Tetragonal SrAl5Ga from first principles

SrAl5Ga was modelled from SrGa6 (P4/mmm; itself a constructed crystal) by replacing 83.3% of the Ga by Al in an ordered pattern.

r2SCAN: meta-GGA DFT (VASP), gave the structure
MACE-MPA-0: machine-learned potential, relaxed for itself

Computing times, on virtual CPUs of a shared Intel Xeon server
Method | k-points | One run
r2SCAN (VASP) | 8×8×5 | not given
r2SCAN (GPAW) | 8×8×5 | 2.7 min on 2 CPUs
r2SCAN-L (VASP) | 8×8×5 | not given
MACE-MPA-0 | n/a | under 1 s on 1 CPU
One run is the wall time to compute the 7-atom cell from scratch, at fixed geometry with those k-points, plus any analysis of its bands, orbitals and charges, which differs between methods.

A machine-learned potential finds that this structure, once disturbed, distorts and gains at least 46 meV per atom. The density of states is a broadened average over interpolated bands, and can be 20% or more from the value at the Fermi level itself.

data_SrAl5Ga
_symmetry_space_group_name_H-M 'P4mm'
_symmetry_Int_Tables_number 99
_cell_length_a 4.314
_cell_length_b 4.314
_cell_length_c 8.089
_cell_angle_alpha 90
_cell_angle_beta 90
_cell_angle_gamma 90
loop_
_atom_site_label
_atom_site_fract_x
_atom_site_fract_y
_atom_site_fract_z
Ga1 0.5 0.5 0.1596
Al1 0.5 0.5 0.8432
Al2 0 0.5 0.3402
Al3 0 0.5 0.6573
Sr1 0 0 0.0022

Formation energy (eV/atom): r2SCAN gives −0.133, MACE-MPA-0 gives −0.107
Volume per atom (Å³): r2SCAN gives 21.50, MACE-MPA-0 gives 21.52
Density of states within 0.4 eV of E_F (states/eV per atom): r2SCAN gives 0.28

It has no band gap in r2SCAN.

At 0 K, MACE-MPA-0 finds it unstable, with imaginary vibration at the zone centre (down to 32i cm⁻¹).